Relaxed crystal structures

Tl2NiPtO6 (R3), relaxed in r2SCAN+U:
{"group": "R3", "cell": {"a": 5.501, "c": 13.588}, "sites": [["Ni", "3a", 0, 0, 0], ["Pt", "3a", 0, 0, 0.494], ["Tl", "3a", 0, 0, 0.2633], ["Tl", "3a", 0, 0, 0.7699], ["O", "9b", 0.0673, 0.356, 0.0712], ["O", "9b", 0.6589, 0.9382, 0.5699]]}

Tl2NiMnO6 (R3), relaxed in HSE06:
{"group": "R3", "cell": {"a": 5.338, "c": 13.497}, "sites": [["Ni", "3a", 0, 0, 0], ["Mn", "3a", 0, 0, 0.4973], ["Tl", "3a", 0, 0, 0.2685], ["Tl", "3a", 0, 0, 0.769], ["O", "9b", 0.0747, 0.3599, 0.0778], ["O", "9b", 0.6745, 0.9409, 0.5725]]}

Ni2CrSbO6 (R3), relaxed in r2SCAN+U:
{"group": "R3", "cell": {"a": 5.108, "c": 13.859}, "sites": [["Ni", "3a", 0, 0, 0.351], ["Ni", "3a", 0, 0, 0.6412], ["Cr", "3a", 0, 0, 0.1491], ["Sb", "3a", 0, 0, 0.843], ["O", "9b", 0.3088, 0.011, 0.2427], ["O", "9b", 0.6907, 0.9882, 0.7491]]}

Ni2InSbO6 (R3), relaxed in r2SCAN+U:
{"group": "R3", "cell": {"a": 5.275, "c": 13.879}, "sites": [["Ni", "3a", 0, 0, 0.351], ["Ni", "3a", 0, 0, 0.6452], ["In", "3a", 0, 0, 0.1385], ["Sb", "3a", 0, 0, 0.8505], ["O", "9b", 0.3225, 0.0217, 0.2508], ["O", "9b", 0.722, 1.0198, 0.7522]]}

TlNiO3 (R3), relaxed in r2SCAN+U:
{"group": "R3", "cell": {"a": 5.34, "c": 13.206}, "sites": [["Ni", "3a", 0, 0, 0], ["Ni", "3a", 0, 0, 0.4966], ["Tl", "3a", 0, 0, 0.2625], ["Tl", "3a", 0, 0, 0.7651], ["O", "9b", 0.079, 0.3556, 0.0769], ["O", "9b", 0.6704, 0.9325, 0.5735]]}
